Relaxed structures: I-4 ZnIn2Se4(001) on Fd-3m Ge(100)

2 cells of ZnIn2Se4(001) on 4 of Ge(100), with [100] along [001]; the film is strained by −0.8% and −0.8% in the plane and +1.0% along its normal. The learned potential PET-MAD placed the film on the substrate, for up to three pairs of terminations. DFT then relaxed up to 6 Å on each side of the interface, with the rest of the substrate held and the rest of the film rigid, and the same atoms of each slab alone.

The interface (64 Ge, 8 H, 16 In, 32 Se and 8 Zn atoms), relaxed in r2SCAN+rVV10:
128
Lattice="4.0008 4.0008 0 -8.0016 8.0016 0 0 0 60.48" pbc="T T F"
H -1.188 2.007 7.598
H 1.194 2.016 7.593
H -5.189 6.008 7.598
H -2.807 6.016 7.593
H -1.188 6.008 7.598
H 1.194 6.016 7.593
H -5.189 10.009 7.598
H -2.807 10.017 7.593
Ge 0.005 2.009 8.537
Ge -3.996 6.01 8.537
Ge 0.005 6.01 8.537
Ge -3.996 10.011 8.537
Ge 0.003 0.008 9.914
Ge -3.997 4.009 9.914
Ge 0.003 4.009 9.914
Ge -3.997 8.01 9.914
Ge -1.997 4.005 11.323
Ge 2.004 4.005 11.323
Ge -5.998 8.006 11.323
Ge -1.997 8.006 11.323
Ge -2 2.005 12.744
Ge 2.001 2.005 12.744
Ge -6 6.005 12.744
Ge -2 6.005 12.744
Ge 0 2 14.161
Ge -4.001 6.001 14.161
Ge 0 6.001 14.161
Ge -4.001 10.002 14.161
Ge 0 0 15.576
Ge -4.001 4.001 15.576
Ge 0 4.001 15.576
Ge -4.001 8.002 15.576
Ge -2 4.001 16.99
Ge 2 4.001 16.99
Ge -6.001 8.002 16.99
Ge -2 8.002 16.99
Ge -2 2 18.405
Ge 2 2 18.405
Ge -6.001 6.001 18.405
Ge -2 6.001 18.405
Ge 0 2 19.819
Ge -4.001 6.001 19.819
Ge 0 6.001 19.819
Ge -4.001 10.002 19.819
Ge 0 0 21.234
Ge -4.001 4.001 21.234
Ge 0 4.001 21.234
Ge -4.001 8.002 21.234
Ge -2 4.001 22.648
Ge 2 4.001 22.648
Ge -6.001 8.002 22.648
Ge -2 8.002 22.648
Ge -2 2 24.063
Ge 2 2 24.063
Ge -6.001 6.001 24.063
Ge -2 6.001 24.063
Ge 0.038 2.068 25.46
Ge -4.014 5.955 25.467
Ge -0.022 5.97 25.469
Ge -3.997 10.054 25.519
Ge -4.046 7.978 26.842
Ge -0.007 0.145 26.934
Ge 0 7.937 26.891
Ge 0.074 4.011 26.968
Ge -2.065 7.84 28.235
Ge -1.985 3.6 28.262
Ge -5.979 8.103 28.356
Ge 2.05 4.599 28.452
Ge -2.529 9.969 29.5
Ge -2.087 5.706 29.661
Ge -5.024 10.425 29.781
Ge 0.079 5.571 30.898
In -4.383 5.801 30.954
Se 3.473 3.755 32.031
Se -0.625 3.525 32.185
Se -4.612 8.001 32.352
Se -0.435 7.575 32.482
In 1.492 3.603 33.683
Zn -6.656 7.622 33.665
Zn -2.386 3.658 33.865
In -2.623 7.678 33.924
Se 1.264 1.556 35.268
Se 1.679 5.668 35.299
Se -2.326 9.823 35.323
Se -2.763 5.541 35.373
In -0.533 5.66 36.681
In -4.534 9.661 36.681
Se -0.452 3.465 38.067
Se 3.386 3.852 38.069
Se -4.453 7.466 38.067
Se -0.615 7.853 38.069
In -2.533 3.66 39.605
Zn 1.465 3.659 39.592
In -6.534 7.661 39.605
Zn -2.536 7.66 39.592
Se 1.665 1.753 41.13
Se 1.271 5.567 41.13
Se -2.336 5.753 41.13
Se -2.73 9.568 41.13
In -0.533 1.659 42.513
In -4.534 5.66 42.513
Se -0.615 3.852 43.901
Se -0.452 7.466 43.899
Se -4.616 7.853 43.901
Se -4.453 11.467 43.899
Zn -2.536 3.659 45.424
In 1.467 3.66 45.437
Zn -6.537 7.66 45.424
In -2.533 7.661 45.437
Se 1.271 1.567 46.962
Se -2.73 5.567 46.962
Se 1.665 5.753 46.963
Se -2.336 9.754 46.963
In -0.533 5.66 48.345
In -4.534 9.661 48.345
Se -4.342 7.419 49.641
Se -0.721 7.903 49.64
Se -0.55 3.411 49.724
Se 3.488 3.912 49.719
Zn 1.471 3.663 51.08
In -2.728 3.931 51.236
In -6.338 7.391 51.232
Zn -2.534 7.664 51.374
In -0.526 1.665 52.567
Se 0.968 5.598 52.672
Se -6.016 9.727 52.665
Se -2.234 5.769 52.844
Se -2.852 9.563 52.844

The strained slab of I-4 ZnIn2Se4(001) alone (16 In, 32 Se and 8 Zn atoms), relaxed in r2SCAN+rVV10:
56
Lattice="4.0008 4.0008 0 -8.0016 8.0016 0 0 0 35.84" pbc="T T F"
In -3.567 5.695 6.818
Se -0.463 0.511 8.425
Se -0.575 2.927 8.44
Se -0.427 7.407 8.382
Se -4.608 7.923 8.354
In -2.521 7.749 9.867
Zn -6.427 7.832 9.932
Zn -2.604 3.559 9.97
In 1.488 3.718 9.973
Se -2.648 5.582 11.381
Se -2.378 9.856 11.406
Se 1.304 1.667 11.537
Se 1.679 5.741 11.573
In -0.522 5.708 12.89
In -4.523 9.709 12.89
Se -0.441 3.513 14.276
Se 3.396 3.9 14.278
Se -4.442 7.514 14.276
Se -0.604 7.901 14.278
In -2.523 3.708 15.814
Zn 1.476 3.707 15.801
In -6.523 7.709 15.814
Zn -2.525 7.708 15.801
Se 1.676 1.8 17.339
Se 1.282 5.615 17.339
Se -2.325 5.801 17.339
Se -2.719 9.616 17.339
In -0.522 1.707 18.722
In -4.523 5.708 18.722
Se -0.604 3.9 20.11
Se -0.441 7.514 20.108
Se -4.605 7.901 20.11
Se -4.442 11.515 20.108
Zn -2.525 3.707 21.633
In 1.478 3.708 21.646
Zn -6.526 7.708 21.633
In -2.523 7.709 21.646
Se 1.282 1.614 23.171
Se -2.719 5.615 23.171
Se 1.676 5.801 23.171
Se -2.325 9.802 23.171
In -0.522 5.708 24.554
In -4.523 9.709 24.554
Se -4.332 7.467 25.85
Se -0.71 7.95 25.849
Se -0.539 3.458 25.933
Se 3.499 3.959 25.927
Zn 1.482 3.711 27.289
In -2.717 3.979 27.445
In -6.328 7.439 27.441
Zn -2.523 7.712 27.583
In -0.515 1.713 28.776
Se 0.979 5.646 28.88
Se -6.006 9.775 28.873
Se -2.223 5.816 29.053
Se -2.841 9.611 29.053
